Relaxed point defects in Al3Li3Sb2As4K6 (C2/c)

Each is one defect in a periodic cell, named by the atoms that it adds and removes. Nearby atoms may have rearranged, and its site needn't be the most stable one. Unless it was free, the lattice is the bulk crystal's, which may come from another functional.

One As vacancy (Al18As23K36Li18Sb12, charge -1, atomic moments summing to 0.8 μB), relaxed in r2SCAN+rVV10:
107
Lattice="-8.2831 9.6274 0.0018 -8.2831 -9.6274 0.0018 -7.4926 0 17.749" pbc="T T T"
Sb -6.879 -1.739 0.603
Sb -15.167 1.47 0.578
Sb -6.881 4.675 0.617
K -5.795 -4.941 1.006
K -14.087 -1.723 0.997
K -5.807 1.485 1.014
Li -8.934 -6.419 1.587
Al -8.944 -3.197 1.595
Al -17.224 0.005 1.597
Li -8.934 0.001 1.594
Al -8.943 3.205 1.604
Li -8.932 6.416 1.594
K -11.929 -4.946 2.02
K -3.638 -1.738 2.038
K -11.936 1.475 2.013
As -10.805 -1.762 2.447
As -2.514 1.437 2.462
As -10.801 4.651 2.464
As -8.279 -4.63 3.525
As -16.562 -1.422 3.538
As -8.287 1.777 3.534
K -7.084 -1.454 4.115
K -15.392 1.755 4.09
K -7.1 4.95 4.105
Li -10.163 -6.414 4.442
Al -10.163 -3.185 4.426
Li -10.161 0 4.429
Al -10.161 3.219 4.437
Al -10.16 -9.61 4.457
Li -10.155 6.42 4.453
K -13.226 -1.457 4.782
K -4.94 1.748 4.755
K -13.208 4.972 4.798
As -12.04 -4.617 5.317
As -12.047 1.783 5.336
As -3.737 -1.423 5.372
As -9.517 -1.756 6.391
As -17.807 1.452 6.416
As -9.525 4.65 6.406
K -8.381 -4.929 6.85
K -8.384 1.472 6.843
K -16.7 -1.718 6.884
Li -11.423 -6.414 7.259
Al -11.37 -3.198 7.26
Li -11.381 -0.003 7.276
Al -3.128 0.038 7.327
Al -11.375 3.217 7.273
Li -11.38 6.438 7.319
K -14.538 -4.928 7.853
K -6.216 -1.696 7.918
K -14.498 1.491 7.871
Sb -5.212 1.512 8.22
Sb -13.438 -1.745 8.285
Sb -13.422 4.682 8.283
Sb -10.649 -4.689 9.429
Sb -18.957 -1.431 9.544
Sb -10.642 1.738 9.453
K -17.815 1.729 9.841
K -9.57 -1.512 9.86
K -9.576 4.956 9.89
Li -12.662 -6.449 10.369
Al -12.688 -3.242 10.467
Li -12.68 -0.009 10.461
Al -12.682 3.209 10.472
Li -12.732 6.45 10.479
Al -12.77 -9.514 10.688
K -15.685 -1.489 10.914
K -7.422 1.706 10.874
K -15.722 4.877 10.902
As -6.407 -1.557 11.287
As -14.512 1.763 11.35
As -14.512 -4.708 11.362
As -12.035 -1.79 12.399
As -12.009 4.643 12.401
K -10.839 1.454 12.949
K -10.758 -4.864 12.97
K -19.143 -1.685 12.985
Al -13.889 9.555 13.204
Al -13.892 -3.243 13.32
Li -13.887 -0.01 13.313
Al -13.87 3.207 13.319
Li -13.934 6.429 13.29
Li -13.929 -6.4 13.352
K -16.977 -4.957 13.655
K -8.681 -1.74 13.661
K -16.874 1.489 13.675
As -15.77 -1.798 14.226
As -7.474 1.433 14.189
As -15.726 4.643 14.249
As -13.244 -4.658 15.3
As -21.535 -1.474 15.292
As -13.241 1.759 15.293
K -20.404 1.698 15.645
K -12.119 -1.482 15.726
K -12.132 4.96 15.718
Al -15.089 9.611 16.115
Li -15.122 -6.429 16.153
Al -15.106 -3.224 16.158
Li -15.114 -0.011 16.165
Al -15.093 3.201 16.168
Li -15.105 6.406 16.17
K -18.257 -1.489 16.728
K -9.972 1.714 16.74
K -18.238 4.906 16.72
Sb -8.878 -1.473 17.148
Sb -17.169 -4.684 17.158
Sb -17.159 1.731 17.168

One As vacancy (Al18As23K36Li18Sb12, charge -3), relaxed in r2SCAN+rVV10:
107
Lattice="-8.2831 9.6274 0.0018 -8.2831 -9.6274 0.0018 -7.4926 0 17.749" pbc="T T T"
Sb -6.859 -1.725 0.619
Sb -15.176 1.478 0.606
Sb -6.869 4.665 0.632
K -5.795 -4.926 1
K -14.093 -1.723 1.008
K -5.805 1.484 0.989
Li -8.932 -6.411 1.587
Al -8.94 -3.178 1.586
Al -17.222 0.002 1.596
Li -8.924 0.007 1.595
Al -8.939 3.188 1.607
Li -8.928 6.4 1.6
K -11.92 -4.927 2.016
K -3.634 -1.741 2.041
K -11.933 1.477 2.007
As -10.802 -1.742 2.444
As -2.506 1.443 2.455
As -10.804 4.649 2.466
As -8.274 -4.616 3.524
As -16.555 -1.426 3.536
As -8.287 1.763 3.542
K -7.067 -1.44 4.143
K -15.392 1.759 4.093
K -7.094 4.923 4.117
Li -10.16 -6.405 4.437
Al -10.157 -3.163 4.424
Li -10.161 0.007 4.421
Al -10.163 3.208 4.433
Li -10.15 6.413 4.448
Al -10.157 -9.609 4.452
K -4.947 1.746 4.671
K -13.225 -1.449 4.777
K -13.201 4.969 4.801
As -12.039 -4.592 5.291
As -3.724 -1.433 5.346
As -12.057 1.766 5.326
As -9.504 -1.735 6.385
As -17.804 1.464 6.394
As -9.526 4.642 6.392
K -8.406 1.47 6.831
K -8.385 -4.911 6.853
K -16.688 -1.716 6.857
Li -11.445 -6.41 7.214
Al -11.359 -3.189 7.26
Li -11.385 -0.008 7.278
Al -3.149 0.047 7.312
Al -11.381 3.207 7.27
Li -11.359 6.421 7.3
K -14.562 -4.909 7.859
K -14.506 1.49 7.889
K -6.17 -1.673 7.97
Sb -5.258 1.566 8.061
Sb -13.441 -1.744 8.288
Sb -13.434 4.684 8.274
Sb -10.64 -4.71 9.422
Sb -18.919 -1.477 9.465
Sb -10.632 1.714 9.452
K -17.813 1.697 9.812
K -9.54 -1.532 9.881
K -9.584 4.936 9.897
Li -12.663 -6.513 10.294
Al -12.695 -3.277 10.466
Li -12.685 -0.015 10.467
Al -12.68 3.212 10.471
Li -12.718 6.473 10.481
Al -12.67 -9.338 10.684
K -15.702 -1.506 10.925
K -7.396 1.675 10.882
K -15.716 4.91 10.925
As -6.288 -1.482 11.346
As -14.519 1.773 11.35
As -14.515 -4.746 11.376
As -12.039 -1.818 12.399
As -12.01 4.649 12.403
K -10.792 -4.956 12.941
K -19.227 -1.582 12.941
K -10.861 1.449 12.946
Al -13.845 -9.536 13.296
Al -13.89 -3.289 13.329
Li -13.905 -0.019 13.309
Al -13.872 3.219 13.321
Li -13.92 6.472 13.319
Li -13.923 -6.53 13.375
K -16.986 -4.968 13.662
K -8.65 -1.734 13.667
K -16.893 1.497 13.665
As -15.761 -1.825 14.232
As -7.632 1.459 14.276
As -15.712 4.66 14.254
As -13.225 -4.699 15.307
As -13.249 1.754 15.291
As -21.568 -1.49 15.379
K -12.12 -1.499 15.707
K -20.394 1.673 15.727
K -12.132 4.968 15.715
Al -6.843 -0.01 16.13
Li -15.156 -6.439 16.16
Al -15.087 -3.249 16.167
Li -15.119 -0.022 16.156
Al -15.1 3.202 16.167
Li -15.097 6.403 16.201
K -18.264 -1.492 16.694
K -18.23 4.885 16.696
K -10.001 1.711 16.763
Sb -17.182 -4.682 17.171
Sb -8.893 -1.496 17.179
Sb -17.166 1.713 17.169

One As vacancy (Al18As23K36Li18Sb12, charge -2, atomic moments summing to 0.4 μB), relaxed in r2SCAN+rVV10:
107
Lattice="-8.2831 9.6274 0.0018 -8.2831 -9.6274 0.0018 -7.4926 0 17.749" pbc="T T T"
Sb -6.877 -1.741 0.601
Sb -15.181 1.475 0.606
Sb -6.892 4.658 0.62
K -5.802 -4.939 1.008
K -14.107 -1.727 1.007
K -5.812 1.477 0.987
Li -8.937 -6.417 1.589
Al -8.949 -3.187 1.594
Al -17.23 -0.001 1.59
Li -8.937 -0.005 1.586
Al -8.951 3.186 1.598
Li -8.94 6.402 1.59
K -11.933 -4.936 2.015
K -3.644 -1.747 2.032
K -11.941 1.464 2.011
As -10.81 -1.753 2.447
As -2.517 1.438 2.449
As -10.812 4.637 2.457
As -8.278 -4.621 3.525
As -16.564 -1.432 3.527
As -8.299 1.759 3.526
K -7.078 -1.445 4.131
K -15.396 1.753 4.089
K -7.107 4.923 4.102
Al -10.164 -9.614 4.441
Li -10.165 -6.414 4.429
Al -10.162 -3.176 4.425
Li -10.167 -0.006 4.426
Al -10.171 3.201 4.426
Li -10.159 6.411 4.439
K -4.953 1.742 4.673
K -13.232 -1.457 4.778
K -13.206 4.968 4.797
As -12.042 -4.601 5.298
As -3.733 -1.438 5.338
As -12.058 1.767 5.335
As -9.51 -1.756 6.396
As -17.804 1.458 6.385
As -9.531 4.631 6.385
K -8.377 -4.93 6.844
K -16.677 -1.721 6.841
K -8.406 1.462 6.826
Li -11.44 -6.418 7.206
Al -11.366 -3.2 7.256
Li -11.381 -0.012 7.284
Al -3.138 0.036 7.297
Al -11.379 3.207 7.27
Li -11.354 6.425 7.292
K -14.564 -4.914 7.836
K -14.505 1.48 7.876
K -6.167 -1.676 7.956
Sb -5.245 1.549 8.057
Sb -13.431 -1.752 8.287
Sb -13.422 4.681 8.279
Sb -10.637 -4.7 9.419
Sb -18.896 -1.478 9.445
Sb -10.632 1.725 9.456
K -17.788 1.699 9.796
K -9.52 -1.517 9.887
K -9.569 4.944 9.891
Li -12.665 -6.513 10.265
Al -12.682 -3.263 10.465
Li -12.677 -0.018 10.463
Al -12.679 3.209 10.472
Li -12.691 6.488 10.471
Al -12.635 -9.342 10.637
K -15.693 -1.512 10.913
K -7.373 1.68 10.883
K -15.686 4.94 10.921
As -6.25 -1.441 11.349
As -14.513 1.765 11.342
As -14.487 -4.744 11.37
As -12.026 -1.815 12.396
As -12.018 4.647 12.399
K -10.831 -4.987 12.933
K -19.229 -1.584 12.927
K -10.857 1.453 12.95
Al -13.827 -9.502 13.312
Al -13.89 -3.272 13.322
Li -13.896 -0.019 13.304
Al -13.881 3.211 13.314
Li -13.911 6.483 13.324
Li -13.966 -6.526 13.404
K -16.991 -4.962 13.658
K -8.633 -1.723 13.655
K -16.878 1.472 13.663
As -15.767 -1.817 14.221
As -15.733 4.65 14.244
As -7.65 1.464 14.279
As -13.252 -4.683 15.305
As -13.261 1.755 15.285
As -21.568 -1.488 15.374
K -12.118 -1.489 15.707
K -12.142 4.965 15.715
K -20.4 1.685 15.75
Al -6.849 -0.012 16.128
Li -15.169 -6.441 16.17
Al -15.107 -3.237 16.157
Li -15.123 -0.024 16.155
Al -15.108 3.2 16.158
Li -15.112 6.406 16.193
K -18.279 -1.492 16.698
K -18.244 4.895 16.698
K -10.004 1.712 16.76
Sb -17.181 -4.674 17.173
Sb -8.901 -1.495 17.167
Sb -17.162 1.717 17.163

One As vacancy (Al36As47K72Li36Sb24, charge +3), relaxed in r2SCAN+rVV10:
215
Lattice="-16.5662 0 0.0036 0 -19.2548 0 -7.4926 0 17.749" pbc="T T T"
Sb -15.137 -17.775 0.623
Sb -6.881 -14.576 0.592
Sb -15.168 -11.366 0.597
Sb -6.874 -8.16 0.601
Sb -15.161 -4.938 0.594
Sb -6.872 -1.742 0.595
K -5.816 -17.771 1.016
K -5.799 -11.35 1.014
K -14.064 -8.142 1.026
K -5.795 -4.944 1.014
K -14.041 -14.539 1.067
K -14.047 -1.742 1.09
Al -17.215 -19.241 1.619
Li -17.211 -16.027 1.611
Al -8.936 -16.04 1.599
Al -17.215 -12.83 1.615
Li -8.924 -12.826 1.597
Li -17.212 -9.621 1.605
Al -8.932 -9.626 1.606
Al -17.225 -6.408 1.609
Li -8.92 -6.432 1.6
Li -17.198 -3.22 1.609
Al -8.93 -3.22 1.604
Li -8.925 -0.006 1.589
K -11.901 -17.79 2.044
K -3.659 -14.561 2.03
K -11.923 -11.361 2.033
K -3.65 -8.153 2.035
K -11.918 -4.969 2.032
K -3.64 -1.744 2.037
As -2.506 -17.817 2.474
As -10.786 -14.609 2.467
As -2.506 -11.406 2.477
As -10.79 -8.194 2.467
As -2.507 -4.964 2.474
As -10.785 -1.778 2.464
As -8.266 -17.478 3.526
As -16.549 -14.267 3.54
As -8.264 -11.058 3.535
As -16.558 -7.833 3.541
As -8.263 -4.642 3.537
As -16.556 -1.421 3.539
K -7.111 -1.467 4.042
K -15.335 -17.495 4.114
K -7.1 -14.281 4.065
K -15.358 -11.082 4.106
K -7.089 -7.892 4.09
K -15.347 -4.688 4.108
Al -18.416 -19.234 4.439
Li -18.42 -16.031 4.431
Al -10.142 -16.032 4.436
Al -18.425 -12.827 4.446
Li -10.142 -12.834 4.439
Li -18.43 -9.626 4.448
Al -10.145 -9.62 4.439
Al -18.432 -6.398 4.449
Li -10.145 -6.44 4.437
Li -18.416 -3.23 4.448
Al -10.148 -3.214 4.433
Li -10.147 -0.015 4.432
K -4.938 -17.493 4.746
K -13.19 -14.285 4.795
K -4.935 -11.081 4.781
K -13.202 -7.892 4.789
K -4.943 -4.701 4.77
K -13.189 -1.473 4.798
As -12.013 -17.475 5.347
As -12.021 -11.061 5.348
As -12.022 -4.648 5.343
As -3.745 -14.279 5.359
As -3.737 -7.836 5.362
As -3.73 -1.401 5.401
As -17.763 -17.807 6.417
As -9.493 -14.609 6.409
As -17.794 -11.407 6.425
As -9.497 -8.196 6.414
As -17.782 -4.965 6.434
As -9.514 -1.776 6.402
K -8.401 -17.791 6.832
K -16.61 -14.54 6.845
K -8.368 -11.354 6.848
K -8.383 -4.988 6.843
K -16.621 -1.756 6.844
K -16.638 -8.158 6.858
Al -19.59 -19.218 7.277
Li -19.597 -16.008 7.257
Al -11.348 -16.037 7.273
Li -11.361 -12.83 7.284
Al -3.08 -12.83 7.268
Al -11.352 -9.63 7.278
Li -3.082 -9.625 7.291
Al -19.627 -6.415 7.293
Li -11.368 -6.437 7.279
Al -11.361 -3.223 7.272
Li -3.091 -3.25 7.262
Li -11.365 -0.011 7.277
K -6.334 -1.808 7.628
K -14.411 -17.775 7.831
K -6.282 -14.527 7.768
K -14.484 -11.35 7.869
K -6.221 -8.147 7.864
K -14.486 -4.95 7.865
Sb -5.139 -17.783 8.33
Sb -13.404 -14.576 8.29
Sb -5.126 -11.386 8.306
Sb -13.408 -8.164 8.289
Sb -5.123 -4.929 8.303
Sb -13.413 -1.746 8.29
Sb -10.622 -17.531 9.465
Sb -18.887 -14.33 9.499
Sb -10.622 -11.115 9.47
Sb -18.911 -7.901 9.476
Sb -10.63 -4.698 9.465
Sb -18.877 -1.423 9.577
K -17.571 -17.481 9.705
K -9.55 -14.327 9.867
K -17.785 -11.109 9.879
K -9.556 -7.928 9.877
K -17.774 -4.734 9.893
K -9.59 -1.505 9.851
Al -4.566 -0.303 10.136
Li -4.448 -15.818 10.223
Al -12.671 -16.052 10.471
Al -20.941 -12.826 10.488
Li -12.663 -12.834 10.469
Li -20.954 -9.628 10.474
Al -12.681 -9.643 10.475
Al -20.964 -6.457 10.482
Li -12.677 -6.442 10.465
Li -20.934 -3.341 10.487
Al -12.684 -3.237 10.473
Li -12.663 -0.015 10.463
K -7.449 -17.518 10.896
K -15.634 -14.293 10.916
K -7.399 -11.113 10.903
K -15.668 -7.906 10.908
K -7.432 -4.774 10.886
K -15.618 -1.487 10.926
As -14.515 -17.498 11.344
As -14.534 -11.076 11.345
As -6.258 -7.878 11.34
As -14.538 -4.663 11.344
As -6.283 -1.499 11.345
As -6.199 -14.343 11.373
As -12.006 -14.623 12.406
As -20.298 -11.398 12.415
As -12.013 -8.211 12.406
As -20.288 -5.028 12.421
As -12.021 -1.798 12.404
K -10.846 -17.802 12.96
K -19.018 -14.383 13.026
K -10.844 -11.355 12.965
K -19.091 -8.182 12.986
K -10.866 -5.02 12.954
K -19.057 -1.966 13.028
Al -13.87 -16.056 13.315
Al -22.155 -12.823 13.34
Li -13.884 -12.826 13.318
Li -22.181 -9.622 13.323
Al -13.886 -9.646 13.319
Al -22.181 -6.469 13.323
Li -13.888 -6.438 13.318
Li -22.169 -3.365 13.335
Al -13.889 -3.244 13.319
Li -13.859 -0.022 13.317
Al -5.918 -0.311 13.434
Li -5.827 -15.787 13.457
K -16.777 -17.825 13.71
K -8.777 -14.498 13.662
K -16.919 -11.341 13.679
K -8.688 -8.182 13.665
K -16.908 -5.017 13.685
K -8.867 -1.913 13.678
As -7.379 -17.825 14.201
As -15.762 -14.632 14.221
As -7.477 -11.425 14.22
As -15.76 -8.208 14.23
As -7.488 -5.003 14.22
As -15.767 -1.795 14.226
As -13.248 -17.496 15.286
As -21.51 -14.275 15.307
As -13.242 -11.076 15.291
As -21.537 -7.873 15.294
As -13.24 -4.657 15.291
As -21.472 -1.438 15.279
K -12.121 -14.297 15.731
K -12.109 -7.902 15.731
K -12.126 -1.482 15.734
K -20.418 -17.48 15.789
K -20.38 -11.079 15.755
K -20.361 -4.76 15.762
Al -23.356 -19.243 16.237
Al -15.094 -16.051 16.163
Li -15.11 -12.833 16.165
Al -6.831 -12.833 16.171
Al -15.092 -9.638 16.164
Li -6.834 -9.629 16.17
Al -23.386 -6.438 16.168
Li -15.099 -6.439 16.173
Li -6.855 -3.272 16.18
Al -15.095 -3.232 16.162
Li -15.099 -0.022 16.18
Li -23.386 -15.995 16.268
K -10.041 -17.515 16.8
K -18.221 -14.318 16.782
K -9.989 -11.109 16.764
K -18.23 -7.921 16.758
K -9.993 -4.706 16.769
K -18.203 -1.509 16.788
Sb -17.167 -17.532 17.142
Sb -8.846 -1.45 17.131
Sb -8.876 -14.318 17.158
Sb -17.151 -11.108 17.164
Sb -8.874 -7.889 17.167
Sb -17.147 -4.698 17.165

One As vacancy (Al36As47K72Li36Sb24, charge +1), relaxed in r2SCAN+rVV10:
215
Lattice="-16.5662 0 0.0036 0 -19.2548 0 -7.4926 0 17.749" pbc="T T T"
Sb -15.155 -17.776 0.58
Sb -6.884 -14.574 0.592
Sb -15.164 -11.36 0.595
Sb -6.882 -8.151 0.594
Sb -15.164 -4.932 0.59
Sb -6.877 -1.736 0.597
K -5.783 -17.769 1.021
K -14.062 -14.554 1.029
K -5.796 -11.347 1.009
K -14.075 -8.131 1.014
K -5.792 -4.931 1.012
K -14.061 -1.714 1.009
Al -17.215 -19.24 1.605
Li -17.211 -16.038 1.598
Al -8.939 -16.039 1.599
Al -17.218 -12.825 1.61
Li -8.927 -12.83 1.593
Li -17.212 -9.615 1.603
Al -8.938 -9.62 1.6
Al -17.22 -6.401 1.608
Li -8.928 -6.418 1.592
Li -17.201 -3.197 1.6
Al -8.936 -3.207 1.599
Li -8.925 -0.002 1.59
K -11.923 -17.784 2.026
K -3.647 -14.569 2.03
K -11.925 -11.36 2.028
K -3.648 -8.144 2.031
K -11.927 -4.948 2.024
K -3.635 -1.734 2.032
As -2.508 -17.813 2.472
As -10.791 -14.607 2.463
As -2.509 -11.397 2.473
As -10.795 -8.189 2.463
As -2.508 -4.962 2.471
As -10.793 -1.768 2.459
As -8.27 -17.473 3.526
As -16.556 -14.26 3.538
As -8.27 -11.054 3.53
As -16.553 -7.831 3.54
As -8.273 -4.635 3.529
As -16.558 -1.41 3.54
K -15.364 -17.5 4.095
K -7.095 -14.292 4.079
K -15.366 -11.08 4.1
K -7.091 -7.876 4.087
K -15.364 -4.663 4.1
K -7.095 -1.469 4.088
Li -18.434 -16.043 4.446
Al -10.148 -16.034 4.435
Al -18.433 -12.822 4.448
Li -10.148 -12.839 4.436
Li -18.432 -9.622 4.448
Al -10.15 -9.615 4.436
Al -18.431 -6.392 4.449
Li -10.15 -6.424 4.435
Al -10.152 -3.198 4.433
Li -10.151 -0.007 4.433
Al -18.432 -19.232 4.455
Li -18.431 -3.203 4.458
K -4.933 -17.505 4.809
K -13.205 -14.292 4.788
K -4.932 -11.077 4.785
K -13.208 -7.879 4.787
K -4.932 -4.667 4.792
K -13.211 -1.465 4.785
As -12.027 -17.469 5.338
As -12.026 -11.056 5.344
As -3.74 -7.837 5.35
As -12.03 -4.636 5.336
As -3.749 -14.267 5.359
As -3.739 -1.402 5.392
As -17.792 -17.802 6.429
As -9.505 -14.607 6.407
As -17.795 -11.402 6.428
As -9.505 -8.189 6.41
As -17.791 -4.963 6.43
As -9.512 -1.769 6.405
K -8.376 -17.789 6.849
K -8.376 -11.358 6.845
K -8.376 -4.945 6.846
K -16.641 -14.558 6.85
K -16.651 -8.144 6.859
K -16.667 -1.734 6.881
Al -19.64 -19.229 7.327
Al -11.362 -16.037 7.268
Li -3.087 -16.031 7.297
Li -11.369 -12.833 7.282
Al -3.085 -12.829 7.278
Al -11.36 -9.623 7.274
Li -3.087 -9.617 7.291
Li -11.376 -6.422 7.275
Al -3.079 -6.406 7.284
Al -11.367 -3.209 7.267
Li -3.098 -3.195 7.317
Li -11.377 -0.003 7.271
K -14.456 -17.773 7.845
K -6.259 -14.551 7.823
K -14.5 -11.352 7.871
K -6.225 -8.135 7.865
K -14.498 -4.936 7.872
K -6.247 -1.712 7.878
Sb -13.415 -14.568 8.283
Sb -5.137 -11.368 8.293
Sb -13.415 -8.159 8.284
Sb -5.133 -4.936 8.288
Sb -13.42 -1.739 8.282
Sb -5.129 -17.779 8.379
Sb -10.65 -17.525 9.453
Sb -18.888 -14.311 9.506
Sb -10.632 -11.106 9.465
Sb -18.916 -7.89 9.476
Sb -10.652 -4.697 9.453
Sb -18.945 -1.402 9.579
K -17.699 -17.507 9.771
K -9.549 -14.329 9.868
K -17.807 -11.107 9.886
K -9.555 -7.912 9.876
K -17.835 -4.68 9.895
K -9.582 -1.503 9.861
Li -4.422 -15.939 10.335
Al -12.684 -16.048 10.467
Al -20.952 -12.829 10.485
Li -12.67 -12.835 10.465
Li -20.961 -9.617 10.47
Al -12.686 -9.635 10.472
Al -20.978 -6.424 10.477
Li -12.682 -6.427 10.465
Al -12.693 -3.225 10.469
Li -4.432 -3.216 10.464
Li -12.676 -0.011 10.463
Al -4.499 -0.013 10.631
K -7.459 -17.519 10.878
K -15.649 -14.296 10.911
K -7.401 -11.099 10.902
K -15.673 -7.891 10.904
K -7.438 -4.734 10.885
K -15.656 -1.481 10.911
As -14.53 -17.489 11.345
As -14.538 -11.07 11.342
As -6.264 -7.865 11.34
As -14.546 -4.653 11.344
As -6.395 -1.538 11.285
As -6.225 -14.309 11.357
As -12.011 -14.619 12.402
As -20.301 -11.39 12.412
As -12.018 -8.203 12.403
As -20.313 -4.989 12.407
As -12.019 -1.791 12.402
K -10.831 -17.799 12.951
K -19.054 -14.427 13.005
K -10.842 -11.358 12.961
K -19.113 -8.152 12.972
K -10.837 -4.965 12.957
K -19.079 -1.86 12.993
Al -5.654 -0.092 13.18
Al -13.876 -16.056 13.313
Al -22.164 -12.83 13.326
Li -13.888 -12.829 13.314
Li -22.183 -9.611 13.318
Al -13.89 -9.639 13.314
Li -13.891 -6.418 13.314
Al -5.619 -6.434 13.313
Al -13.891 -3.229 13.313
Li -5.647 -3.232 13.285
Li -13.866 -0.008 13.315
Li -5.762 -15.907 13.387
K -16.839 -17.818 13.682
K -8.732 -14.539 13.657
K -16.93 -11.34 13.67
K -8.684 -8.16 13.663
K -16.935 -4.979 13.669
K -8.721 -1.77 13.652
As -7.412 -17.816 14.161
As -15.767 -14.627 14.219
As -7.483 -11.416 14.217
As -15.766 -8.201 14.223
As -7.494 -4.993 14.223
As -15.765 -1.779 14.226
As -21.488 -1.403 15.204
As -13.241 -17.486 15.286
As -21.509 -14.274 15.287
As -13.248 -11.069 15.287
As -21.533 -7.857 15.289
As -13.246 -4.649 15.287
K -20.416 -17.511 15.711
K -12.117 -14.298 15.729
K -20.389 -11.075 15.738
K -12.114 -7.888 15.726
K -20.391 -4.695 15.724
K -12.108 -1.484 15.729
Al -23.353 -19.248 16.124
Li -6.817 -3.207 16.138
Al -15.097 -16.052 16.157
Li -6.83 -16.032 16.177
Li -15.113 -12.835 16.161
Al -6.824 -12.837 16.157
Al -15.1 -9.631 16.157
Li -6.833 -9.621 16.162
Li -15.109 -6.423 16.162
Al -6.822 -6.423 16.153
Al -15.099 -3.219 16.158
Li -15.095 -0.011 16.174
K -18.241 -7.907 16.749
K -9.962 -4.685 16.744
K -9.979 -17.526 16.752
K -18.232 -14.321 16.771
K -9.974 -11.11 16.753
K -18.229 -1.489 16.758
Sb -17.163 -17.524 17.142
Sb -8.845 -1.454 17.134
Sb -8.874 -14.309 17.156
Sb -17.155 -11.101 17.16
Sb -8.876 -7.888 17.167
Sb -17.156 -4.687 17.157
